Relaxed point defects in KSiGe2P3 (Pmc21)

Each is one defect in a periodic cell, named by the atoms that it adds and removes. Nearby atoms may have rearranged, and its site needn't be the most stable one. Unless it was free, the lattice is the bulk crystal's, which may come from another functional.

Ge in place of one K atom (Ge17K7P24Si8, charge -4, atomic moments summing to 0.5 μB), loosely relaxed in r2SCAN:
56
Lattice="7.2292 9.2089 0 7.2292 -9.2089 0 7.2292 0 -10.5453" pbc="T T T"
Si 14.531 -1.721 -10.286
Si 18.005 -1.725 -10.285
Si 10.854 -1.6 -10.316
Si 14.453 7.609 -10.313
K 13.136 -5.813 -9.452
K 16.274 3.355 -9.491
P 7.255 0.437 -9.38
P 10.822 0.439 -9.385
P 14.477 0.395 -9.395
P 18.057 0.393 -9.397
K 12.2 3.396 -9.45
P 10.9 -3.175 -8.737
P 14.408 6.032 -8.736
P 14.411 -3.117 -8.539
P 10.894 6.088 -8.541
Ge 9.04 -0.092 -7.933
Ge 12.651 -0.072 -7.944
Ge 16.267 -0.079 -7.91
Ge 12.652 9.137 -7.943
Ge 9.04 -2.585 -7.341
Ge 12.597 -2.473 -7.182
Ge 16.269 -2.487 -7.187
Ge 12.707 6.734 -7.184
P 12.635 -7.402 -6.465
P 9.038 1.762 -6.461
P 12.667 1.806 -6.463
P 16.265 1.784 -6.428
Si 10.856 -7.733 -5.096
Si 7.231 1.463 -5.108
Si 10.842 1.463 -5.105
Si 14.446 1.477 -5.093
K 9.049 -3.314 -4.058
K 5.456 -3.312 -4.007
K 12.619 -3.311 -3.996
P 3.598 -0.474 -3.965
P 14.476 -0.47 -3.959
P 7.292 -0.449 -3.969
P 10.782 -0.446 -3.961
K 9.037 5.832 -4.018
P 10.885 -6.034 -3.658
P 7.195 3.187 -3.696
P 10.875 3.188 -3.694
P 14.417 3.178 -3.656
Ge 5.459 0.093 -2.591
Ge 12.616 0.097 -2.584
Ge 1.811 0.108 -2.417
Ge 9.033 0.121 -2.378
Ge 9.034 2.675 -2.27
Ge 5.448 2.648 -2.151
Ge 12.622 2.653 -2.151
Ge 9.038 -6.378 -2.131
P 5.45 -1.804 -1.106
P 12.628 -1.805 -1.104
P 9.037 7.199 -1.06
P 9.042 -2.75 -0.855
Ge 9.061 -4.975 -0.038

Ge in place of one Si atom (Ge17K8P24Si7, charge -2), relaxed in r2SCAN:
56
Lattice="7.2292 9.2089 0 7.2292 -9.2089 0 7.2292 0 -10.5453" pbc="T T T"
Si 10.812 -1.439 -10.392
Si 18.098 -1.433 -10.392
Si 14.456 7.883 -10.39
K 12.658 -5.693 -9.361
K 16.249 -5.691 -9.356
K 12.648 3.502 -9.353
K 16.263 3.502 -9.353
P 7.228 0.643 -9.28
P 10.854 0.571 -9.34
P 18.06 0.573 -9.337
P 14.458 0.751 -9.202
P 14.454 -2.944 -8.947
P 14.457 6.232 -8.866
P 10.835 -3.022 -8.815
P 18.073 -3.019 -8.818
Ge 9.04 -0.001 -7.908
Ge 12.677 0.008 -7.908
Ge 16.236 0.007 -7.907
Ge 19.875 0.002 -7.907
Ge 9.016 -2.469 -7.369
Ge 12.7 -2.479 -7.402
Ge 16.208 -2.482 -7.403
Ge 12.665 6.742 -7.374
P 12.653 -7.396 -6.376
P 9.033 1.808 -6.377
P 12.635 1.858 -6.404
P 16.284 1.857 -6.401
Si 10.855 1.485 -5.05
Si 14.458 1.492 -5.094
Si 10.833 -7.723 -5.046
Si 7.228 1.41 -5.049
K 9.069 -3.475 -4.169
K 12.623 5.736 -4.17
K 12.655 -3.432 -4.072
P 3.582 -0.549 -4.12
P 10.873 -0.548 -4.118
P 14.458 -0.532 -4.084
K 9.043 5.777 -4.077
P 7.228 -0.609 -4.034
P 10.872 -6.154 -3.462
P 7.228 -6.13 -3.52
P 7.229 3.009 -3.483
P 10.819 3.056 -3.469
Ge 5.381 -0.065 -2.652
Ge 9.075 -0.061 -2.654
Ge 12.65 0.028 -2.669
Ge 16.266 0.025 -2.67
Ge 9.025 -6.728 -2.046
Ge 5.444 2.396 -2.008
Ge 9.017 2.399 -2.014
Ge 12.661 2.482 -2.046
P 5.163 -1.94 -1.276
P 9.281 -1.929 -1.27
P 12.674 -1.756 -1.13
P 9.008 7.448 -1.132
Ge 7.223 -1.247 -0.106

Ge in place of one P atom (Ge17K8P23Si8, charge +1), relaxed in r2SCAN:
56
Lattice="7.2292 9.2089 0 7.2292 -9.2089 0 7.2292 0 -10.5453" pbc="T T T"
Si 14.458 7.732 -10.387
Si 10.863 -1.425 -10.343
Si 14.46 -1.423 -10.321
Si 18.054 -1.424 -10.342
Ge 7.229 0.784 -9.561
K 12.593 -5.589 -9.386
K 16.325 -5.589 -9.38
P 10.932 0.644 -9.396
P 17.982 0.645 -9.397
K 12.674 3.523 -9.372
K 16.243 3.528 -9.366
P 14.459 0.617 -9.336
P 14.458 6.211 -8.753
P 10.84 -2.978 -8.742
P 14.457 -3 -8.741
P 18.082 -2.978 -8.742
Ge 12.61 -8.96 -8.037
Ge 9.075 0.249 -8.035
Ge 12.671 0.04 -7.913
Ge 16.246 0.038 -7.912
Ge 9.045 -2.18 -7.415
Ge 12.645 7.031 -7.412
Ge 12.655 -2.398 -7.285
Ge 16.262 -2.4 -7.288
P 12.615 -7.311 -6.351
P 12.663 1.829 -6.343
P 16.254 1.828 -6.343
P 9.071 1.898 -6.35
Si 7.228 1.425 -5.083
Si 10.83 -7.798 -5.023
Si 10.858 1.413 -5.023
Si 14.459 1.381 -5.02
K 9.045 -3.538 -4.165
K 12.658 5.669 -4.164
K 12.641 -3.585 -4.118
P 14.459 -0.683 -4.1
P 3.634 -0.649 -4.096
P 7.229 -0.628 -4.114
P 10.826 -0.649 -4.1
K 9.05 5.626 -4.119
P 7.231 2.99 -3.489
P 10.824 -6.239 -3.408
P 14.459 2.945 -3.393
P 10.865 2.969 -3.405
Ge 12.644 -0.162 -2.672
Ge 5.434 -0.068 -2.665
Ge 9.027 -0.068 -2.668
Ge 9.043 9.048 -2.669
Ge 9.023 -6.965 -2.003
Ge 12.667 2.241 -2.003
Ge 5.448 2.371 -2.02
Ge 9.011 2.37 -2.016
P 5.441 -1.855 -1.114
P 9.02 -1.852 -1.115
P 12.613 -1.932 -1.118
P 9.075 7.277 -1.116

Ge in place of one P atom (Ge17K8P23Si8, charge +3), loosely relaxed in r2SCAN:
56
Lattice="7.2292 9.2089 0 7.2292 -9.2089 0 7.2292 0 -10.5453" pbc="T T T"
Ge 14.458 -8.128 -10.43
Si 10.81 -1.367 -10.361
Si 18.106 -1.367 -10.36
Si 14.458 -1.337 -10.293
P 10.755 0.76 -9.452
K 12.583 -5.407 -9.4
K 16.335 -5.405 -9.402
P 14.457 0.757 -9.389
P 18.159 0.758 -9.449
K 12.685 3.683 -9.381
K 16.233 3.683 -9.374
P 14.459 6.436 -8.854
P 14.459 -2.855 -8.665
P 10.796 -2.836 -8.693
P 18.121 -2.835 -8.692
Ge 12.62 0.199 -7.957
Ge 16.294 0.199 -7.956
Ge 12.692 -8.933 -7.897
Ge 8.992 0.276 -7.901
Ge 8.96 -2.178 -7.337
Ge 12.616 -2.207 -7.273
Ge 16.3 -2.207 -7.272
Ge 12.728 7.03 -7.336
P 12.65 -7.194 -6.276
P 12.643 1.918 -6.313
P 16.274 1.916 -6.311
P 9.037 2.012 -6.277
Si 14.458 1.332 -5.068
Si 10.833 -7.789 -4.981
Si 10.856 1.42 -4.983
Si 7.229 1.464 -4.976
K 12.598 -3.783 -4.306
P 14.456 -0.825 -4.308
K 9.096 5.423 -4.306
P 3.712 -0.707 -4.22
P 10.745 -0.706 -4.221
K 9.01 -3.593 -4.094
P 7.228 -0.637 -4.112
K 12.68 5.61 -4.089
P 14.46 2.81 -3.338
P 7.229 2.969 -3.328
P 10.785 -6.328 -3.224
P 10.905 2.878 -3.223
Ge 12.62 -0.445 -2.873
Ge 9.064 8.759 -2.873
Ge 5.432 -0.122 -2.668
Ge 9.025 -0.123 -2.668
Ge 8.956 -7.354 -2.073
Ge 12.735 1.858 -2.07
Ge 5.448 2.256 -1.89
Ge 9.01 2.256 -1.891
P 12.584 -2.064 -1.195
P 9.102 7.144 -1.194
P 5.431 -1.847 -1.057
P 9.027 -1.848 -1.057
Si 7.228 7.815 -0.082

Ge in place of one P atom (Ge17K8P23Si8, charge +2, atomic moments summing to 0.5 μB), loosely relaxed in r2SCAN:
56
Lattice="7.2292 9.2089 0 7.2292 -9.2089 0 7.2292 0 -10.5453" pbc="T T T"
Si 10.796 -1.382 -10.366
Si 18.119 -1.382 -10.366
Ge 14.453 -8.13 -10.338
Si 14.457 -1.353 -10.304
K 12.586 -5.462 -9.388
K 16.335 -5.464 -9.391
P 10.707 0.705 -9.414
P 14.458 0.716 -9.374
P 18.208 0.705 -9.415
K 12.679 3.618 -9.346
K 16.242 3.619 -9.347
P 14.458 6.372 -8.877
P 10.798 -2.886 -8.729
P 14.46 -2.893 -8.699
P 18.121 -2.886 -8.729
Ge 12.603 0.136 -7.948
Ge 16.312 0.134 -7.948
Ge 5.54 0.167 -7.868
Ge 8.915 0.168 -7.869
Ge 8.957 -2.306 -7.335
Ge 12.613 -2.283 -7.288
Ge 16.306 -2.286 -7.287
Ge 12.732 6.902 -7.333
P 12.666 -7.247 -6.313
P 12.635 1.888 -6.348
P 16.281 1.887 -6.347
P 9.023 1.962 -6.312
Si 14.457 1.357 -5.087
Si 10.847 -7.778 -5.013
Si 10.842 1.431 -5.011
Si 7.229 1.481 -4.981
P 14.457 -0.767 -4.275
K 12.608 -3.699 -4.243
P 3.702 -0.67 -4.197
P 10.757 -0.671 -4.197
K 9.083 5.512 -4.246
K 9.008 -3.56 -4.084
P 7.23 -0.601 -4.086
K 12.68 5.645 -4.082
P 14.457 2.857 -3.393
P 7.23 3 -3.35
P 10.803 -6.29 -3.298
P 10.885 2.922 -3.299
Ge 12.626 -0.33 -2.839
Ge 9.06 8.879 -2.841
Ge 5.425 -0.072 -2.656
Ge 9.035 -0.071 -2.655
Ge 8.969 -7.207 -2.053
Ge 12.717 2.002 -2.052
Ge 5.436 2.326 -1.908
Ge 9.025 2.327 -1.908
P 12.597 -2.014 -1.219
P 9.088 7.196 -1.219
P 5.421 -1.821 -1.071
P 9.035 -1.821 -1.072
Si 7.227 7.819 -0.058

Si in place of one K atom (Ge16K7P24Si9, charge +1), loosely relaxed in r2SCAN:
56
Lattice="7.2292 9.2089 0 7.2292 -9.2089 0 7.2292 0 -10.5453" pbc="T T T"
Si 10.812 -1.529 -10.387
Si 14.466 7.684 -10.39
Si 14.443 -1.337 -10.305
Si 18.069 -1.333 -10.306
Si 9.026 2.214 -10.045
P 7.387 0.525 -9.397
P 10.662 0.522 -9.394
P 14.433 0.746 -9.399
P 18.077 0.751 -9.4
K 16.247 3.56 -9.414
K 13.049 -5.615 -9.345
K 12.217 3.597 -9.335
P 10.868 -3.046 -8.772
P 14.413 6.171 -8.772
P 14.466 -2.877 -8.714
P 18.045 -2.872 -8.714
Ge 12.637 -9.016 -7.968
Ge 12.644 0.187 -7.967
Ge 16.257 0.156 -7.952
Ge 9.022 -0.097 -7.773
Ge 9.026 -2.587 -7.305
Ge 12.627 -2.273 -7.332
Ge 16.255 -2.26 -7.28
Ge 12.654 6.944 -7.334
P 9.026 1.822 -6.384
P 12.651 -7.283 -6.345
P 12.634 1.922 -6.344
P 16.256 1.913 -6.347
Si 10.827 -7.769 -5.039
Si 7.227 1.442 -5.034
Si 10.825 1.442 -5.036
Si 14.458 1.441 -5.036
K 12.587 -3.529 -4.155
P 3.665 -0.652 -4.173
P 14.389 -0.651 -4.17
K 9.032 5.607 -4.243
K 12.694 5.678 -4.16
P 7.238 -0.591 -4.061
P 10.811 -0.59 -4.064
K 9.03 -3.503 -3.949
P 7.199 3.03 -3.463
P 10.858 3.028 -3.463
P 7.245 -6.261 -3.338
P 10.81 -6.265 -3.339
Ge 9.028 8.941 -2.799
Ge 5.413 -0.051 -2.661
Ge 12.636 -0.047 -2.664
Ge 9.025 0.035 -2.625
Ge 9.028 -7.153 -2.064
Ge 5.454 2.367 -1.958
Ge 12.602 2.369 -1.955
Ge 9.028 2.483 -2.015
P 9.025 7.234 -1.179
P 5.434 -1.832 -1.11
P 12.617 -1.827 -1.114
P 9.027 -1.742 -1.072

Si in place of one K atom (Ge16K7P24Si9, charge +3), relaxed in r2SCAN:
56
Lattice="7.2292 9.2089 0 7.2292 -9.2089 0 7.2292 0 -10.5453" pbc="T T T"
Si 10.862 -1.476 -10.294
Si 14.43 -1.194 -10.338
Si 18.106 -1.193 -10.337
Si 14.443 7.731 -10.295
Si 16.269 -3.9 -10.183
K 16.269 3.59 -9.484
P 7.229 0.582 -9.38
P 10.844 0.584 -9.375
K 13.064 -5.663 -9.341
P 14.417 0.796 -9.336
P 18.121 0.796 -9.333
K 12.253 3.544 -9.343
P 14.605 -2.797 -8.795
P 17.931 -2.798 -8.796
P 10.868 -3.077 -8.749
P 14.439 6.134 -8.747
Ge 9.035 0.052 -7.967
Ge 12.654 -9.177 -7.93
Ge 12.654 0.035 -7.932
Ge 16.268 0.234 -7.944
Ge 12.655 -2.471 -7.307
Ge 9.041 -2.383 -7.338
Ge 12.649 6.734 -7.305
Ge 16.268 -2.156 -7.211
P 9.038 1.81 -6.395
P 12.644 -7.421 -6.332
P 12.663 1.791 -6.334
P 16.267 1.914 -6.274
Si 7.246 1.328 -5.074
Si 10.832 1.329 -5.076
Si 10.838 -7.839 -5.003
Si 14.466 1.372 -5.003
K 9.042 -3.695 -4.311
P 7.199 -0.761 -4.188
P 10.88 -0.761 -4.194
K 9.039 5.51 -4.208
P 3.616 -0.695 -4.081
P 14.461 -0.693 -4.08
K 12.712 -3.624 -4.034
K 12.598 5.586 -4.033
P 10.891 -6.246 -3.383
P 7.261 2.865 -3.445
P 10.816 2.865 -3.445
P 14.414 2.967 -3.383
Ge 9.042 -0.215 -2.835
Ge 5.447 -0.161 -2.689
Ge 12.628 -0.159 -2.691
Ge 9.039 8.942 -2.646
Ge 9.037 -7.027 -2.189
Ge 5.488 2.242 -2.001
Ge 9.038 2.201 -1.999
Ge 12.59 2.243 -2.003
P 5.464 -1.869 -1.069
P 12.612 -1.869 -1.071
P 9.039 -1.767 -0.986
P 9.039 7.255 -1.047

Si in place of one K atom (Ge16K7P24Si9, charge -1), loosely relaxed in r2SCAN:
56
Lattice="7.2292 9.2089 0 7.2292 -9.2089 0 7.2292 0 -10.5453" pbc="T T T"
Si 10.821 -1.44 -10.37
Si 14.491 7.775 -10.369
Si 14.465 -1.351 -10.298
Si 18.076 -1.349 -10.296
Si 9.044 2.157 -10.191
P 7.372 0.648 -9.481
P 10.709 0.641 -9.48
K 16.26 3.53 -9.353
K 13.046 -5.694 -9.28
P 14.453 0.673 -9.301
P 18.085 0.678 -9.302
K 12.261 3.509 -9.275
P 10.861 -3.005 -8.785
P 14.487 -2.962 -8.774
P 18.057 -2.96 -8.772
P 14.449 6.212 -8.782
Ge 12.648 -9.139 -7.936
Ge 16.269 0.048 -7.914
Ge 9.039 0.057 -7.898
Ge 12.663 0.062 -7.935
Ge 9.043 -2.425 -7.336
Ge 12.693 -2.389 -7.319
Ge 16.271 -2.392 -7.326
Ge 12.618 6.829 -7.317
P 12.655 -7.353 -6.367
P 16.267 1.843 -6.358
P 9.037 1.876 -6.372
P 12.652 1.85 -6.368
Si 10.861 -7.773 -5.06
Si 14.445 1.434 -5.061
Si 7.231 1.471 -5.045
Si 10.844 1.47 -5.049
K 9.033 5.673 -4.195
K 12.61 -3.473 -4.103
P 3.675 -0.621 -4.124
P 14.401 -0.623 -4.124
K 12.687 5.735 -4.099
K 9.035 -3.446 -4.03
P 7.244 -0.544 -4.036
P 10.831 -0.545 -4.039
P 7.208 3.062 -3.472
P 10.866 3.06 -3.475
P 7.233 -6.206 -3.445
P 10.84 -6.205 -3.444
Ge 9.038 9.049 -2.763
Ge 5.425 0.002 -2.627
Ge 12.651 0.003 -2.63
Ge 9.039 0.064 -2.61
Ge 9.037 -6.993 -2.141
Ge 5.433 2.447 -1.981
Ge 12.639 2.447 -1.982
Ge 9.038 2.522 -2.018
P 9.039 7.306 -1.174
P 5.445 -1.79 -1.099
P 12.637 -1.786 -1.098
P 9.042 -1.726 -1.084

Si in place of one K atom (Ge16K7P24Si9, charge -3), loosely relaxed in r2SCAN:
56
Lattice="7.2292 9.2089 0 7.2292 -9.2089 0 7.2292 0 -10.5453" pbc="T T T"
Si 15.695 -7 -10.447
Si 14.447 -1.36 -10.287
Si 18.063 -1.443 -10.289
Si 10.781 -1.231 -10.286
Si 14.433 7.693 -10.33
P 10.315 0.952 -9.706
P 7.093 0.471 -9.298
K 12.309 3.365 -9.287
K 16.305 3.441 -9.324
K 12.927 -5.76 -9.207
P 18.09 0.528 -9.206
P 14.432 0.599 -9.227
P 14.462 -3.055 -8.849
P 18.025 -3.12 -8.825
P 10.855 -2.964 -8.823
P 14.465 6.09 -8.775
Ge 12.507 -0.066 -7.985
Ge 8.997 0.077 -7.968
Ge 16.232 -0.077 -7.865
Ge 12.607 9.038 -7.771
Ge 16.233 -2.561 -7.368
Ge 9.059 -2.401 -7.352
Ge 12.705 -2.516 -7.326
Ge 12.585 6.561 -7.316
P 12.67 -7.469 -6.373
P 12.665 1.74 -6.39
P 9.052 1.846 -6.385
P 16.283 1.759 -6.36
Si 10.889 -7.781 -5.058
Si 14.447 1.434 -5.059
Si 10.866 1.472 -5.054
Si 7.268 1.467 -5.046
K 9.104 -3.414 -4.086
K 12.712 -3.414 -4.122
P 14.447 -0.584 -4.055
K 9.112 5.741 -4.145
K 5.481 -3.421 -3.961
P 3.683 -0.581 -4.033
P 7.271 -0.52 -3.988
P 10.865 -0.521 -3.992
P 10.963 -6.102 -3.622
P 7.273 -6.159 -3.5
P 7.276 3.1 -3.519
P 10.908 3.066 -3.485
Ge 12.704 0.04 -2.577
Ge 5.443 0.087 -2.601
Ge 9.076 0.084 -2.581
Ge 9.026 9.178 -2.649
Ge 9.105 -6.83 -2.173
Ge 5.458 2.566 -2.067
Ge 9.088 2.555 -2.048
Ge 12.774 2.486 -1.943
P 12.616 -1.822 -1.114
P 5.383 -1.669 -1.053
P 9.018 -1.737 -1.088
P 9.029 7.365 -1.121

Si in place of one K atom (Ge16K7P24Si9, charge +2, atomic moments summing to 0.6 μB), loosely relaxed in r2SCAN:
56
Lattice="7.2292 9.2089 0 7.2292 -9.2089 0 7.2292 0 -10.5453" pbc="T T T"
Si 10.858 -1.49 -10.308
Si 14.425 -1.211 -10.34
Si 18.108 -1.21 -10.34
Si 14.445 7.719 -10.31
Si 16.269 -3.915 -10.211
K 16.267 3.557 -9.472
P 7.232 0.547 -9.364
P 10.839 0.548 -9.36
K 13.073 -5.7 -9.338
P 14.415 0.763 -9.319
P 18.118 0.764 -9.318
K 12.244 3.508 -9.337
P 10.862 -3.098 -8.768
P 14.598 -2.829 -8.813
P 17.935 -2.828 -8.813
P 14.445 6.115 -8.766
Ge 9.034 -0.016 -7.951
Ge 12.647 -0.005 -7.92
Ge 16.267 0.203 -7.929
Ge 12.658 9.204 -7.921
Ge 9.041 -2.459 -7.318
Ge 12.648 -2.517 -7.316
Ge 12.656 6.692 -7.315
Ge 16.266 -2.196 -7.227
P 12.65 -7.438 -6.353
P 9.038 1.777 -6.417
P 12.656 1.773 -6.353
P 16.268 1.909 -6.3
Si 7.249 1.337 -5.084
Si 10.828 1.338 -5.084
Si 10.84 -7.826 -5.018
Si 14.466 1.384 -5.018
K 9.042 -3.678 -4.263
P 7.19 -0.735 -4.169
P 10.889 -0.735 -4.172
K 9.041 5.557 -4.174
P 3.611 -0.665 -4.066
P 14.468 -0.663 -4.064
K 12.714 -3.601 -4.025
K 12.601 5.606 -4.021
P 7.255 2.881 -3.468
P 10.821 2.881 -3.468
P 10.904 -6.243 -3.415
P 14.407 2.967 -3.415
Ge 9.041 -0.186 -2.827
Ge 5.439 -0.095 -2.676
Ge 12.638 -0.093 -2.676
Ge 9.041 9.018 -2.62
Ge 9.04 -6.942 -2.125
Ge 9.038 2.24 -2.019
Ge 5.489 2.318 -1.974
Ge 12.591 2.321 -1.976
P 5.461 -1.847 -1.09
P 12.613 -1.847 -1.093
P 9.038 7.265 -1.07
P 9.038 -1.765 -0.995

Si in place of one K atom (Ge16K7P24Si9, charge -2, atomic moments summing to 0.4 μB), loosely relaxed in r2SCAN:
56
Lattice="7.2292 9.2089 0 7.2292 -9.2089 0 7.2292 0 -10.5453" pbc="T T T"
Si 10.796 -1.399 -10.352
Si 14.444 -1.357 -10.286
Si 18.066 -1.378 -10.288
Si 8.971 2.259 -10.291
Si 14.465 7.777 -10.347
P 7.314 0.665 -9.492
P 10.654 0.719 -9.544
K 13.026 -5.731 -9.266
P 14.426 0.636 -9.253
P 18.099 0.616 -9.254
K 12.262 3.459 -9.274
K 16.274 3.491 -9.323
P 10.847 -2.995 -8.781
P 14.471 -3.008 -8.801
P 18.032 -3.031 -8.804
P 14.437 6.183 -8.777
Ge 9.019 0.082 -7.951
Ge 5.442 -0.041 -7.882
Ge 12.599 -0.009 -7.907
Ge 16.258 -0.007 -7.892
Ge 12.703 -2.468 -7.305
Ge 16.254 -2.462 -7.346
Ge 9.027 -2.392 -7.342
Ge 12.576 6.703 -7.306
P 12.639 -7.41 -6.367
P 12.647 1.81 -6.366
P 16.257 1.803 -6.356
P 9.027 1.862 -6.375
Si 10.854 -7.783 -5.058
Si 14.431 1.428 -5.057
Si 10.837 1.464 -5.051
Si 7.223 1.464 -5.049
K 9.036 5.674 -4.191
K 12.618 -3.477 -4.094
P 3.662 -0.623 -4.102
P 14.398 -0.625 -4.106
K 12.68 5.738 -4.066
K 9.037 -3.442 -4.049
P 7.237 -0.543 -4.022
P 10.826 -0.545 -4.026
P 10.839 -6.196 -3.472
P 14.464 3.008 -3.456
P 7.205 3.054 -3.473
P 10.859 3.053 -3.473
Ge 9.025 9.063 -2.734
Ge 5.413 0.014 -2.615
Ge 12.65 0.003 -2.614
Ge 9.033 0.062 -2.598
Ge 9.035 -6.975 -2.133
Ge 5.413 2.464 -1.985
Ge 9.034 2.522 -2.015
Ge 12.652 2.454 -1.98
P 9.02 7.308 -1.158
P 5.419 -1.77 -1.086
P 12.624 -1.798 -1.096
P 9.022 -1.728 -1.076

Si in place of one P atom (Ge16K8P23Si9, charge +1), relaxed in r2SCAN:
56
Lattice="7.2292 9.2089 0 7.2292 -9.2089 0 7.2292 0 -10.5453" pbc="T T T"
Si 14.458 7.739 -10.372
Si 10.861 -1.423 -10.345
Si 14.46 -1.424 -10.323
Si 18.056 -1.423 -10.344
Si 7.228 0.712 -9.497
K 12.6 -5.598 -9.393
K 16.317 -5.598 -9.386
P 10.924 0.645 -9.398
P 17.992 0.646 -9.399
K 12.671 3.521 -9.372
K 16.246 3.526 -9.368
P 14.46 0.616 -9.339
P 14.459 6.203 -8.752
P 10.842 -2.979 -8.747
P 14.458 -3 -8.744
P 18.08 -2.979 -8.746
Ge 12.621 -8.964 -8.035
Ge 9.064 0.247 -8.035
Ge 12.669 0.04 -7.915
Ge 16.249 0.037 -7.914
Ge 9.048 -2.186 -7.414
Ge 12.643 7.022 -7.412
Ge 12.656 -2.4 -7.287
Ge 16.263 -2.403 -7.29
P 12.618 -7.313 -6.352
P 9.069 1.898 -6.352
P 12.662 1.829 -6.347
P 16.255 1.829 -6.347
Si 7.229 1.427 -5.079
Si 10.83 -7.798 -5.026
Si 10.858 1.414 -5.026
Si 14.459 1.383 -5.025
K 9.046 -3.536 -4.165
K 12.657 5.672 -4.165
K 12.642 -3.58 -4.114
P 14.459 -0.678 -4.101
P 3.633 -0.647 -4.096
P 7.23 -0.625 -4.113
P 10.827 -0.647 -4.101
K 9.048 5.63 -4.115
P 7.231 2.992 -3.486
P 10.824 -6.237 -3.413
P 10.863 2.971 -3.41
P 14.458 2.951 -3.402
Ge 12.645 -0.152 -2.673
Ge 5.434 -0.065 -2.665
Ge 9.028 -0.064 -2.668
Ge 9.041 9.056 -2.67
Ge 9.021 -6.956 -2.007
Ge 12.667 2.252 -2.006
Ge 5.445 2.374 -2.02
Ge 9.013 2.372 -2.016
P 5.439 -1.853 -1.116
P 9.022 -1.85 -1.117
P 12.619 -1.918 -1.114
P 9.067 7.289 -1.113

Si in place of one P atom (Ge16K8P23Si9, charge -1), loosely relaxed in r2SCAN:
56
Lattice="7.2292 9.2089 0 7.2292 -9.2089 0 7.2292 0 -10.5453" pbc="T T T"
Si 10.832 -1.489 -10.354
Si 14.474 7.719 -10.355
Si 14.464 -1.418 -10.338
Si 18.071 -1.42 -10.337
K 12.669 -5.755 -9.366
K 16.269 -5.777 -9.389
K 12.649 3.451 -9.368
K 16.272 3.507 -9.396
P 7.22 0.532 -9.328
P 10.856 0.533 -9.326
P 14.461 0.583 -9.308
P 18.077 0.582 -9.31
P 10.878 -3.065 -8.756
P 14.461 -3.045 -8.808
P 18.076 -3.05 -8.81
P 14.428 6.143 -8.757
Ge 9.038 -0.048 -7.92
Ge 12.649 -0.029 -7.889
Ge 16.269 -0.01 -7.896
Ge 12.656 9.179 -7.888
Ge 16.27 -2.483 -7.362
Ge 9.037 -2.506 -7.323
Ge 12.679 -2.492 -7.298
Ge 12.627 6.715 -7.299
P 12.658 -7.389 -6.408
P 9.037 1.788 -6.413
P 12.646 1.819 -6.407
P 16.266 1.821 -6.399
Si 10.852 -7.743 -5.069
Si 7.23 1.448 -5.079
Si 10.844 1.447 -5.078
Si 14.452 1.467 -5.068
K 9.04 5.728 -4.223
K 9.04 -3.449 -4.087
P 7.23 -0.559 -4.061
P 10.846 -0.56 -4.06
P 3.617 -0.542 -4.083
P 14.457 -0.541 -4.081
K 12.681 -3.432 -4.029
K 12.624 5.776 -4.027
P 10.848 -6.136 -3.525
P 7.233 3.059 -3.535
P 10.847 3.058 -3.534
P 14.458 3.076 -3.526
Ge 5.414 0.029 -2.644
Ge 9.038 0.038 -2.643
Ge 12.661 0.029 -2.641
Ge 9.037 9.17 -2.617
Ge 9.038 -6.753 -2.078
Ge 5.426 2.5 -2.063
Ge 9.039 2.507 -2.064
Ge 12.654 2.5 -2.062
Si 9.039 7.211 -1.206
P 5.449 -1.779 -1.116
P 9.038 -1.778 -1.119
P 12.627 -1.782 -1.116

P in place of one K atom (Ge16K7P25Si8, charge +2), relaxed in r2SCAN:
56
Lattice="7.2292 9.2089 0 7.2292 -9.2089 0 7.2292 0 -10.5453" pbc="T T T"
Si 10.812 -1.541 -10.429
Si 14.469 7.674 -10.428
Si 14.447 -1.309 -10.303
Si 18.068 -1.304 -10.302
P 9.029 1.928 -10.2
K 13.083 -5.562 -9.376
P 7.409 0.517 -9.409
P 10.645 0.511 -9.409
P 14.45 0.798 -9.428
P 18.062 0.803 -9.427
K 12.175 3.648 -9.366
K 16.24 3.602 -9.434
P 10.857 -3.008 -8.776
P 14.421 6.208 -8.774
P 14.464 -2.816 -8.678
P 18.051 -2.81 -8.675
Ge 12.59 -8.922 -7.971
Ge 16.257 0.22 -7.959
Ge 12.691 0.282 -7.975
Ge 9.026 -0.086 -7.741
Ge 12.604 -2.172 -7.355
Ge 12.678 7.043 -7.35
Ge 9.026 -2.574 -7.286
Ge 16.256 -2.172 -7.256
P 9.026 1.841 -6.367
P 12.647 -7.234 -6.313
P 16.256 1.95 -6.328
P 12.636 1.971 -6.316
Si 10.821 -7.767 -5.024
Si 7.228 1.448 -5.014
Si 10.825 1.445 -5.017
Si 14.462 1.442 -5.025
K 9.027 5.55 -4.302
K 12.579 -3.551 -4.194
P 3.672 -0.669 -4.191
P 14.379 -0.67 -4.193
K 12.699 5.662 -4.185
P 7.245 -0.603 -4.075
P 10.807 -0.605 -4.077
K 9.023 -3.523 -3.924
P 7.197 3.026 -3.432
P 10.859 3.025 -3.438
P 7.227 -6.281 -3.29
P 10.829 -6.282 -3.29
Ge 9.025 8.843 -2.831
Ge 5.423 -0.076 -2.672
Ge 12.629 -0.075 -2.674
Ge 9.027 0.023 -2.627
Ge 9.029 -7.261 -2.131
Ge 9.031 2.463 -1.996
Ge 5.477 2.32 -1.921
Ge 12.577 2.321 -1.925
P 9.025 7.167 -1.196
P 5.451 -1.845 -1.113
P 12.603 -1.843 -1.114
P 9.029 -1.744 -1.06
